Relaxed structures from a DFT study of an O vacancy near the interface of amorphous Al2O3 on amorphous In3GaZn2O8

They can include metastable forms and reference structures, such as a clean host or a free molecule. Learned potentials proposed many of the starting structures, and made any amorphous part.

A reaction's end (Al52Ga10H2In30O157Zn20, charge +2), relaxed in r2SCAN:
271
Lattice="11 0 0 0 11 0 0 0 26.1985" pbc="T T T"
O 0.351 10.126 0.217
In 8.272 3.511 0.345
O 7.539 9.473 0.265
In 2.549 3.782 0.594
O 5.567 7.149 0.593
Zn 6.875 0.221 0.796
Zn 3.566 0.388 0.769
O 9.279 5.175 0.973
Ga 5.745 5.266 1.023
O 5.986 3.211 1.137
In 3.503 7.474 1.089
In 9.402 9.15 1.1
O 1.357 7.78 1.183
O 3.868 5.23 1.41
In 0.116 6.085 1.412
Zn 0.054 2.534 1.573
O 9.198 2.262 1.708
O 3.292 9.708 1.719
O 3.306 2.089 1.911
Zn 1.358 9.749 1.952
O 1.066 4.042 2.284
O 5.834 0.143 2.449
O 9.447 7.521 2.436
O 0.874 0.877 2.519
O 8.87 10.547 2.602
O 6.563 5.639 2.727
Zn 8.492 5.732 2.657
In 5.342 2.165 2.777
O 3.992 7.288 3.156
Ga 10.369 0.189 3.435
Zn 4.115 5.197 3.395
Ga 2.334 1.608 3.454
Zn 8.889 2.788 3.514
In 4.325 9.509 3.529
O 0.577 6.574 3.649
O 0.254 9.515 3.643
O 7.184 2.024 3.904
O 9.469 4.554 4.011
Ga 10.201 7.795 4.141
In 7.296 10.749 4.118
O 4.694 3.54 4.223
Zn 2.337 7.165 4.23
O 6.189 8.97 4.18
O 3.467 0.37 4.265
In 0.662 4.491 4.322
In 6.456 6.93 4.484
O 10.049 1.53 4.609
O 2.672 5.341 4.833
O 1.776 2.612 4.912
O 8.559 7.188 5.058
O 2.982 8.728 5.203
Zn 1.231 9.551 5.348
In 6.338 2.9 5.6
O 6.881 5 5.609
O 8.711 10.221 5.733
O 6.284 0.567 5.875
O 10.855 8.195 5.939
Zn 4.266 0.542 5.989
In 8.966 5.056 6.043
In 3.175 3.9 6.152
O 0.104 4.865 6.337
O 5.353 7.051 6.283
In 9.224 1.119 6.481
Zn 1.251 1.608 6.555
O 4.531 2.384 6.629
O 8.152 2.981 6.776
In 8.857 8.44 6.895
O 1.373 10.675 6.878
Zn 0.397 6.616 7.03
In 3.908 8.22 7.054
Zn 5.936 5.503 7.233
O 4.405 10.28 7.521
O 10.711 1.848 7.641
O 9.366 6.482 7.68
O 2.145 2.908 7.783
In 6.534 10.792 7.79
O 1.818 7.78 7.87
O 4.205 4.78 7.952
O 7.253 8.881 8.241
Ga 0.97 9.488 8.189
O 8.372 0.638 8.391
In 4.039 2.564 8.685
O 10.224 9.254 8.818
O 5.936 1.598 8.941
In 7.74 2.777 8.878
O 6.836 4.828 8.87
In 0.384 3.118 9.093
Zn 8.626 5.621 9.245
O 4.445 8.039 9.191
In 4.001 10.139 9.614
O 9.438 3.864 9.716
Zn 2.259 7.572 9.809
O 1.898 9.69 9.833
In 4.831 5.341 9.861
O 3.322 1.058 9.983
In 9.368 0.132 10.119
In 6.489 8.22 10.098
Ga 10.092 8.121 10.339
O 1.784 3.916 10.432
O 8.464 7.222 10.427
Zn 1.577 0.564 10.517
O 10.937 1.426 10.496
O 4.653 3.37 10.619
O 0.485 7.003 10.625
O 5.851 10.194 10.648
Zn 5.949 1.434 10.929
O 7.958 1.645 10.892
O 3.169 6.373 10.97
O 6.023 6.396 11.203
O 9.822 9.578 11.517
Ga 3.079 3.208 11.552
In 9.244 2.938 11.863
In 1.296 5.482 11.876
Zn 7.925 6.328 12.136
H 3.348 9.959 12.243
O 2.306 1.643 12.402
O 10.886 3.963 12.442
O 7.962 4.501 12.603
In 4.463 6.771 12.584
H 3.116 1.175 12.701
O 5.118 1.204 12.698
O 3.118 4.536 12.833
Zn 5.483 10.285 12.752
O 5.77 8.404 12.852
O 10.049 1.422 13.32
Ga 9.873 9.023 13.298
O 8.568 7.688 13.399
In 2.458 9.345 13.636
Ga 0.835 1.474 13.665
O 0.564 8.394 13.745
O 0.794 5.705 13.995
O 3.253 7.416 14.045
Ga 5.855 1.997 14.188
O 5.636 3.853 14.214
Al 10.92 4.219 14.176
Al 7.492 4.179 14.278
O 7.665 2.366 14.4
O 1.421 10.985 14.508
Zn 3.779 4.319 14.569
In 7.002 8.46 14.573
O 6.365 10.48 14.605
O 0.991 2.935 14.751
O 9.415 9.963 14.828
O 9.385 4.47 15.01
Al 0.694 7.106 14.974
In 9.102 1.072 15.224
O 7.223 5.689 15.33
O 3.017 9.334 15.693
O 10.122 7.252 15.826
O 5.215 1.546 15.919
Al 3.574 7.599 15.917
O 4 5.755 15.974
Al 8.916 5.941 15.953
O 5.554 7.655 15.956
Al 6.127 0.035 16.262
O 3.008 3.512 16.304
O 1.846 6.864 16.256
Al 9.71 8.966 16.302
Al 1.811 10.511 16.25
Al 5.731 5.838 16.426
Al 1.193 2.635 16.551
O 8.012 8.483 16.581
O 10.365 2.077 16.663
Al 2.314 5.188 16.746
O 7.793 0.387 16.791
O 2.027 1.128 16.866
O 0.262 9.707 16.909
Al 4.536 2.828 16.99
O 0.616 4.324 17.029
O 5.722 4.151 17.226
Al 9.747 3.57 17.427
O 5.456 9.834 17.364
O 8.85 5.143 17.521
Al 6.5 8.271 17.491
O 8.019 2.861 17.838
O 3.808 7.751 17.875
O 6.595 6.402 17.967
Al 7.244 4.433 18.134
O 2.564 10.241 18.191
Al 7.874 1.204 18.36
Al 4.067 9.404 18.364
O 4.164 1.997 18.465
O 2.511 5.3 18.485
Al 2.493 1.103 18.724
Al 0.801 9.615 18.661
O 1.389 2.578 18.767
Al 2.675 6.966 18.98
Al 1.079 4.375 19.138
O 6.429 0.588 19.181
O 10.167 3.498 19.215
O 1.29 8.001 19.173
O 6.796 8.558 19.238
O 10.119 9.101 19.272
O 9.302 0.878 19.362
O 0.776 0.218 19.54
Al 10.853 1.85 19.544
O 0.002 5.754 19.485
Al 7.182 6.829 19.695
O 7.479 4.738 19.881
Al 10.632 7.449 19.934
Al 5.023 1.528 19.98
Al 9.398 5.054 20.011
O 8.888 6.825 20.051
O 4.504 9.365 20.144
Al 6.348 9.992 20.314
Al 9.444 10.354 20.277
O 3.305 0.863 20.416
O 3.409 6.795 20.564
O 5.868 2.836 20.948
O 1.822 4.309 20.902
O 5.901 6.4 20.861
O 7.941 10.224 21.09
O 0.417 1.916 21.268
Al 6.087 4.646 21.309
Al 4.804 7.771 21.312
O 5.522 0.36 21.409
Al 0.931 0.201 21.463
O 2.028 9.819 21.546
Al 3.747 10.454 21.515
Al 2.923 5.502 21.647
O 0.118 7.433 21.648
O 9.769 4.677 21.707
O 10.386 10.42 21.743
O 6.157 8.786 21.963
Al 1.36 3.094 22.099
O 4.342 4.579 22.197
Al 6.441 1.681 22.274
Al 1.671 8.166 22.405
Al 0.117 5.769 22.572
O 3.612 8.328 22.58
O 8.124 2.199 22.651
Al 7.547 9.548 22.674
O 7.148 4.815 22.809
O 1.897 6.332 22.808
Al 8.713 3.927 22.907
O 2.757 2.405 22.985
O 0.661 4.071 23.323
O 3.936 10.911 23.327
O 0.98 0.432 23.437
Al 10.446 10.016 23.447
Al 4.122 3.4 23.503
O 8.979 8.893 23.492
O 7.019 0.056 23.605
O 5.564 2.375 23.679
Al 2.611 0.877 23.892
O 0.728 8.817 23.881
O 10.031 5.924 23.966
O 5.009 6.458 24.029
Al 8.419 1.369 24.239
Al 6.545 5.756 24.212
Al 4.123 7.911 24.204
Al 5.374 10.793 24.363
O 9.269 3.402 24.547
Al 9.28 7.39 24.472
O 9.795 0.319 24.581
O 7.565 7.096 24.833
O 5.374 9.089 24.815
Al 10.965 4.046 24.923
O 3.997 3.41 25.282
O 2.804 8.061 25.348
Al 0.472 0.7 25.373
O 2.294 0.732 25.576
Al 5.664 2.599 25.586
O 6.571 4.595 25.55
Al 1.011 8.452 25.644
O 7.423 1.771 25.657
O 5.15 0.768 25.837
O 0.376 2.45 25.819
Al 6.547 8.198 25.81
O 10.252 7.825 25.873
O 1.027 5.031 25.97

A reaction's end (Al52Ga10H2In30O157Zn20, charge +2), relaxed in r2SCAN:
271
Lattice="11 0 0 0 11 0 0 0 26.1985" pbc="T T T"
O 0.365 10.13 0.214
In 8.306 3.5 0.313
O 7.532 9.451 0.266
In 2.54 3.76 0.584
O 5.58 7.116 0.611
Zn 6.873 0.196 0.82
Zn 3.565 0.377 0.768
Ga 5.744 5.23 1.038
O 9.281 5.173 0.988
O 5.978 3.186 1.148
In 3.507 7.446 1.091
In 9.398 9.149 1.106
O 1.359 7.777 1.204
O 3.863 5.206 1.413
In 0.116 6.082 1.43
Zn 0.048 2.533 1.564
O 9.193 2.254 1.708
O 3.288 9.698 1.716
O 3.299 2.075 1.915
Zn 1.353 9.75 1.951
O 1.056 4.037 2.292
O 9.428 7.522 2.448
O 5.824 0.112 2.471
O 0.862 0.865 2.518
O 8.84 10.549 2.592
Zn 8.477 5.732 2.659
In 5.328 2.146 2.787
O 6.551 5.612 2.753
O 3.985 7.27 3.161
Ga 10.343 0.19 3.423
Zn 4.094 5.176 3.394
Ga 2.324 1.592 3.451
Zn 8.859 2.775 3.507
In 4.322 9.502 3.518
O 0.227 9.511 3.641
O 0.55 6.566 3.677
O 7.162 1.999 3.92
O 9.439 4.539 4.016
In 7.279 10.723 4.144
O 4.68 3.527 4.233
Zn 2.323 7.15 4.223
Ga 10.175 7.798 4.153
O 6.157 8.949 4.244
O 3.47 0.366 4.27
In 0.634 4.465 4.324
In 6.421 6.897 4.508
O 10.026 1.523 4.604
O 2.646 5.327 4.833
O 1.759 2.588 4.906
O 8.536 7.168 5.062
O 2.959 8.728 5.178
Zn 1.22 9.565 5.319
In 6.33 2.879 5.62
O 6.841 4.985 5.666
O 8.735 10.179 5.694
O 6.304 0.548 5.93
Zn 4.283 0.545 5.99
In 8.933 5.021 6.046
O 10.842 8.205 5.966
In 3.167 3.883 6.134
O 0.073 4.822 6.34
O 5.273 6.99 6.29
In 9.196 1.078 6.471
Zn 1.235 1.573 6.548
O 4.519 2.388 6.638
O 8.156 2.958 6.77
In 8.799 8.416 6.891
O 1.387 10.624 6.899
Zn 0.346 6.583 6.98
In 3.92 8.278 7.014
Zn 5.856 5.466 7.284
O 4.368 10.294 7.531
O 10.697 1.78 7.632
O 2.106 2.924 7.726
O 9.338 6.46 7.666
O 1.797 7.738 7.845
In 6.473 10.781 7.885
O 4.17 4.761 8.082
Ga 0.866 9.395 8.111
O 7.17 8.813 8.213
O 8.35 0.576 8.38
In 3.967 2.551 8.69
O 10.16 9.176 8.789
O 5.912 1.639 8.927
In 7.764 2.737 8.867
O 6.829 4.774 8.899
In 0.369 3.112 9.051
Zn 8.611 5.595 9.231
O 4.314 8.092 9.207
Zn 2.47 7.147 9.553
O 9.442 3.868 9.663
In 3.947 10.138 9.655
O 3.152 0.985 9.792
O 1.685 9.759 9.889
In 4.955 5.105 10.022
In 9.321 0.096 10.126
In 6.482 8.207 10.113
Ga 10.108 8.058 10.329
O 1.801 3.864 10.4
O 8.496 7.176 10.432
O 10.795 1.481 10.465
H 1.395 9.055 10.503
O 5.881 10.211 10.504
O 0.659 7.13 10.627
Zn 1.493 0.72 10.677
O 4.587 3.18 10.713
Zn 5.949 1.527 10.926
O 7.95 1.646 10.864
O 3.275 6.236 10.982
O 6.065 6.392 11.213
O 9.868 9.544 11.494
Ga 2.975 3.02 11.652
In 9.298 2.893 11.828
In 1.363 5.449 11.864
H 3.289 9.786 12.111
Zn 7.993 6.288 12.155
O 2.157 1.515 12.327
O 10.85 4.051 12.397
In 4.513 6.923 12.541
O 7.955 4.453 12.562
O 5.278 1.194 12.701
O 5.898 8.484 12.738
Zn 5.603 10.344 12.755
O 3.027 4.402 12.855
O 10.058 1.431 13.323
Ga 9.91 9.021 13.297
O 8.611 7.672 13.391
Ga 0.876 1.477 13.634
In 2.476 9.448 13.648
O 0.605 8.41 13.728
O 0.834 5.721 13.982
O 3.321 7.484 14.025
Al 10.932 4.244 14.134
Ga 5.884 2.032 14.2
O 5.66 3.882 14.204
Al 7.531 4.189 14.265
O 7.687 2.391 14.464
Zn 3.803 4.35 14.538
In 7.054 8.453 14.571
O 6.399 10.441 14.639
O 1.358 10.981 14.562
O 0.968 2.949 14.735
O 9.418 9.95 14.822
O 9.4 4.513 14.96
Al 0.721 7.121 14.957
In 9.135 1.077 15.223
O 7.246 5.714 15.309
O 3.032 9.36 15.7
O 10.152 7.261 15.818
O 5.239 1.546 15.919
Al 8.941 5.952 15.939
Al 3.601 7.619 15.906
O 5.58 7.668 15.941
O 4.022 5.769 15.956
O 1.876 6.875 16.234
Al 6.156 0.039 16.272
O 3.02 3.521 16.291
Al 9.73 8.969 16.305
Al 1.81 10.526 16.274
Al 5.754 5.842 16.406
Al 1.197 2.647 16.513
O 8.04 8.47 16.593
O 10.376 2.086 16.673
Al 2.338 5.194 16.735
O 7.824 0.383 16.802
O 2.029 1.149 16.884
O 0.266 9.714 16.933
Al 4.547 2.835 16.976
O 0.637 4.321 17.056
O 5.741 4.157 17.208
O 5.476 9.84 17.374
Al 9.759 3.564 17.455
O 8.862 5.135 17.498
Al 6.517 8.275 17.492
O 8.03 2.859 17.863
O 3.827 7.764 17.868
O 6.608 6.404 17.961
Al 7.257 4.436 18.127
O 2.573 10.252 18.198
Al 7.896 1.2 18.369
Al 4.079 9.417 18.363
O 4.183 2.01 18.459
O 2.531 5.31 18.477
Al 2.507 1.122 18.728
Al 0.81 9.618 18.679
O 1.405 2.581 18.819
Al 2.695 6.974 18.971
Al 1.1 4.378 19.129
O 6.448 0.584 19.191
O 10.17 3.497 19.239
O 1.306 8.002 19.175
O 6.811 8.555 19.242
O 10.134 9.098 19.293
O 9.316 0.878 19.384
O 0.014 5.749 19.499
O 0.784 0.215 19.567
Al 10.869 1.853 19.569
Al 7.197 6.825 19.692
O 7.49 4.746 19.878
Al 10.648 7.446 19.942
Al 5.04 1.529 19.968
Al 9.412 5.051 20.038
O 8.902 6.822 20.064
O 4.517 9.371 20.149
Al 6.365 9.99 20.318
Al 9.46 10.352 20.293
O 3.333 0.866 20.411
O 3.427 6.797 20.555
O 5.883 2.842 20.939
O 1.837 4.316 20.903
O 5.915 6.402 20.863
O 7.955 10.212 21.104
O 0.419 1.913 21.298
Al 6.097 4.652 21.305
Al 4.813 7.773 21.305
O 5.541 0.363 21.421
Al 0.934 0.199 21.483
Al 3.764 10.465 21.516
Al 2.942 5.504 21.641
O 2.047 9.827 21.564
O 9.767 4.677 21.741
O 0.14 7.43 21.654
O 10.396 10.409 21.763
O 6.164 8.776 21.967
Al 1.38 3.097 22.099
O 4.356 4.573 22.195
Al 6.431 1.702 22.262
Al 1.692 8.164 22.413
Al 0.152 5.77 22.576
O 3.628 8.312 22.587
O 8.122 2.155 22.687
Al 7.564 9.508 22.674
O 7.152 4.788 22.81
O 1.929 6.335 22.808
Al 8.709 3.882 22.913
O 2.774 2.393 22.978
O 0.7 4.081 23.325
O 3.945 10.9 23.336
O 0.987 0.426 23.459
Al 4.13 3.398 23.506
O 8.997 8.866 23.497
Al 10.462 9.996 23.462
O 7.029 10.988 23.644
O 5.571 2.366 23.682
Al 2.623 0.875 23.899
O 0.746 8.806 23.892
O 10.133 5.948 24.012
O 5.018 6.424 24.055
Al 8.354 1.236 24.238
Al 6.557 5.723 24.222
Al 4.122 7.873 24.21
Al 5.372 10.751 24.379
Al 9.302 7.375 24.49
O 9.794 0.293 24.592
O 9.282 3.491 24.559
O 7.583 7.064 24.837
O 5.367 9.05 24.831
Al 10.967 4.122 24.91
O 4.003 3.395 25.284
Al 0.475 0.717 25.37
O 2.806 8.033 25.359
O 2.3 0.757 25.585
Al 5.671 2.584 25.594
O 6.576 4.564 25.561
O 7.43 1.75 25.66
Al 1.018 8.445 25.657
O 5.16 0.745 25.844
O 0.375 2.475 25.813
Al 6.551 8.162 25.815
O 10.255 7.831 25.896
O 1.049 5.051 25.989

A reaction's end (Al52Ga10H2In30O157Zn20, charge +2), relaxed in r2SCAN:
271
Lattice="11 0 0 0 11 0 0 0 26.1985" pbc="T T T"
O 0.328 10.069 0.235
O 7.542 9.478 0.261
In 8.254 3.505 0.395
In 2.579 3.775 0.627
O 5.563 7.169 0.617
Zn 6.883 0.227 0.776
Zn 3.587 0.36 0.776
O 9.266 5.156 1.017
Ga 5.756 5.284 1.024
O 5.998 3.214 1.132
In 3.499 7.468 1.099
In 9.397 9.104 1.081
O 1.344 7.74 1.177
O 3.881 5.231 1.422
In 0.109 6.049 1.413
Zn 0.076 2.509 1.596
O 9.223 2.233 1.714
O 3.289 9.683 1.734
O 3.309 2.067 1.916
Zn 1.36 9.702 1.961
O 1.079 4.029 2.292
O 5.829 0.142 2.427
O 9.459 7.501 2.434
O 0.889 0.858 2.516
O 8.874 10.499 2.61
O 6.566 5.635 2.733
Zn 8.497 5.718 2.701
In 5.353 2.161 2.764
O 3.986 7.278 3.171
Ga 10.381 0.161 3.404
Zn 4.137 5.191 3.415
Ga 2.339 1.596 3.467
Zn 8.914 2.765 3.523
In 4.312 9.492 3.552
O 0.58 6.557 3.654
O 0.267 9.495 3.657
O 7.199 2.026 3.882
O 9.487 4.527 4.033
Ga 10.21 7.782 4.144
In 7.287 10.754 4.093
O 4.698 3.517 4.21
Zn 2.333 7.148 4.237
O 6.193 8.966 4.159
O 3.425 0.334 4.289
In 0.68 4.485 4.336
In 6.471 6.931 4.486
O 10.044 1.469 4.603
O 2.69 5.329 4.846
O 1.779 2.608 4.924
O 8.57 7.177 5.055
O 2.962 8.706 5.22
Zn 1.225 9.551 5.384
In 6.328 2.901 5.579
O 6.892 4.997 5.602
O 6.221 0.588 5.803
O 8.57 10.225 5.846
O 10.837 8.201 5.947
Zn 4.232 0.558 6.007
In 8.977 5.022 6.064
In 3.15 3.912 6.21
O 0.129 4.891 6.342
O 5.403 7.072 6.294
In 9.25 1.118 6.489
Zn 1.266 1.62 6.584
O 4.53 2.402 6.646
O 8.133 2.961 6.759
In 8.856 8.405 6.913
O 1.321 10.691 6.912
In 3.904 8.179 7.049
Zn 0.397 6.634 7.052
Zn 5.95 5.498 7.233
O 4.445 10.239 7.486
O 10.694 2.007 7.566
O 9.358 6.454 7.702
In 6.611 10.752 7.655
O 2.174 2.874 7.843
O 4.185 4.836 7.919
O 1.809 7.808 7.891
O 7.272 8.879 8.279
Ga 0.975 9.521 8.254
O 8.407 0.641 8.399
In 4.081 2.529 8.713
O 10.219 9.252 8.837
O 5.975 1.535 8.907
In 7.741 2.757 8.87
O 6.82 4.79 8.858
In 0.389 3.108 9.133
O 4.47 7.997 9.17
Zn 8.599 5.584 9.264
In 4.02 10.078 9.563
O 9.409 3.826 9.753
In 4.739 5.364 9.843
Zn 2.195 7.601 9.843
O 1.916 9.692 9.889
O 3.448 0.986 9.985
In 9.423 0.121 10.12
In 6.479 8.167 10.096
Ga 10.039 8.114 10.348
O 0.017 1.378 10.433
O 1.743 4.001 10.441
O 8.431 7.192 10.437
O 4.563 3.404 10.605
O 0.43 7.005 10.623
Zn 1.72 0.619 10.699
Zn 6.047 1.172 10.838
O 5.809 10.114 10.765
O 7.982 1.573 10.931
O 3.117 6.427 10.992
O 5.976 6.353 11.181
O 9.789 9.561 11.53
Ga 3.002 3.241 11.582
In 9.228 2.928 11.891
In 1.253 5.528 11.892
Zn 7.867 6.324 12.158
O 2.37 1.667 12.372
O 10.851 4.004 12.448
H 3.525 9.967 12.361
H 4.155 1.3 12.637
O 7.942 4.492 12.62
In 4.426 6.653 12.632
O 5.139 1.181 12.709
O 3.176 4.615 12.844
Zn 5.37 10.083 12.798
O 5.815 8.228 12.924
O 10.126 1.446 13.314
Ga 9.882 9.001 13.302
O 8.599 7.648 13.421
Ga 0.956 1.514 13.588
O 0.58 8.396 13.747
In 2.462 9.379 13.67
O 0.798 5.704 14.016
O 3.24 7.449 14.06
O 5.642 3.808 14.247
Al 10.925 4.212 14.185
Ga 5.902 1.974 14.27
Al 7.505 4.167 14.295
O 7.701 2.335 14.372
O 1.405 -0.001 14.517
Zn 3.771 4.276 14.591
In 7.04 8.433 14.603
O 6.297 10.464 14.577
O 1.028 2.95 14.739
O 9.399 9.942 14.827
O 9.389 4.449 15.037
Al 0.713 7.113 14.985
In 9.181 1.06 15.198
O 7.229 5.677 15.342
O 3.028 9.351 15.725
O 10.133 7.253 15.838
Al 3.578 7.605 15.922
O 5.22 1.523 15.952
O 4.004 5.754 15.965
Al 8.927 5.94 15.961
O 5.562 7.651 15.976
Al 6.135 0.004 16.264
O 3.025 3.509 16.316
O 1.854 6.87 16.275
Al 9.717 8.966 16.317
Al 1.812 10.53 16.254
Al 5.73 5.837 16.436
Al 1.209 2.636 16.531
O 8.016 8.481 16.599
O 10.389 2.075 16.651
O 7.806 0.386 16.752
Al 2.32 5.191 16.751
O 2.048 1.139 16.875
O 0.266 9.721 16.909
Al 4.543 2.827 17.014
O 0.631 4.321 17.015
O 5.727 4.149 17.231
Al 9.759 3.572 17.404
O 5.465 9.823 17.376
O 8.863 5.149 17.532
Al 6.499 8.257 17.51
O 8.028 2.863 17.808
O 3.815 7.747 17.886
O 6.6 6.394 17.976
Al 7.253 4.432 18.134
O 2.569 10.251 18.206
Al 7.883 1.204 18.33
Al 4.064 9.403 18.366
O 4.173 2.008 18.488
O 2.523 5.295 18.49
Al 2.502 1.113 18.738
Al 0.808 9.62 18.662
O 1.4 2.582 18.783
Al 2.675 6.963 18.986
Al 1.088 4.372 19.143
O 6.439 0.597 19.161
O 10.174 3.495 19.19
O 1.295 8.006 19.169
O 9.307 0.877 19.34
O 6.797 8.55 19.25
O 10.12 9.101 19.256
O 0.775 0.22 19.543
Al 10.855 1.853 19.544
O 0.012 5.758 19.459
Al 7.186 6.82 19.708
O 7.484 4.74 19.879
Al 10.635 7.449 19.92
Al 5.043 1.54 19.996
Al 9.407 5.049 19.98
O 8.896 6.821 20.044
O 4.505 9.371 20.146
Al 6.351 10.001 20.306
Al 9.447 10.357 20.263
O 3.307 0.879 20.429
O 3.401 6.796 20.576
O 1.814 4.316 20.919
O 5.901 6.4 20.872
O 5.887 2.842 20.968
O 7.944 10.23 21.077
O 0.416 1.913 21.271
Al 6.104 4.646 21.326
Al 4.804 7.776 21.316
O 5.54 0.373 21.397
Al 0.934 0.199 21.46
O 2.036 9.819 21.544
Al 3.754 10.47 21.505
O 0.121 7.437 21.634
O 9.813 4.645 21.653
Al 2.917 5.506 21.667
O 10.387 10.417 21.732
O 6.151 8.797 21.97
Al 1.344 3.096 22.107
O 4.339 4.582 22.213
Al 6.486 1.686 22.301
Al 1.668 8.164 22.4
Al 0.088 5.767 22.545
O 3.602 8.309 22.589
O 8.148 2.281 22.686
Al 7.538 9.579 22.668
O 7.16 4.855 22.823
O 1.866 6.321 22.822
O 2.736 2.413 23.015
Al 8.781 4.064 22.971
O 0.625 4.061 23.341
O 3.945 10.918 23.307
O 0.981 0.421 23.432
Al 10.434 10.017 23.435
Al 4.118 3.398 23.511
O 8.963 8.911 23.486
O 7.01 0.089 23.577
O 5.564 2.384 23.685
O 9.824 5.892 23.81
Al 2.612 0.86 23.889
O 0.715 8.813 23.875
O 4.984 6.455 24.067
Al 6.53 5.773 24.222
Al 4.112 7.918 24.215
Al 8.506 1.481 24.26
Al 5.38 10.809 24.348
Al 9.233 7.388 24.432
O 9.808 0.321 24.588
O 9.312 3.356 24.6
O 7.532 7.123 24.841
O 5.355 9.107 24.824
Al 0.034 3.883 24.965
O 3.998 3.402 25.295
Al 0.494 0.619 25.386
O 2.79 8.047 25.356
O 2.311 0.619 25.568
Al 5.671 2.596 25.58
O 6.584 4.614 25.561
Al 0.998 8.412 25.633
O 7.434 1.78 25.659
O 5.157 0.772 25.832
O 10.246 7.759 25.829
Al 6.525 8.218 25.819
O 0.44 2.357 25.851
O 1.009 4.969 25.973
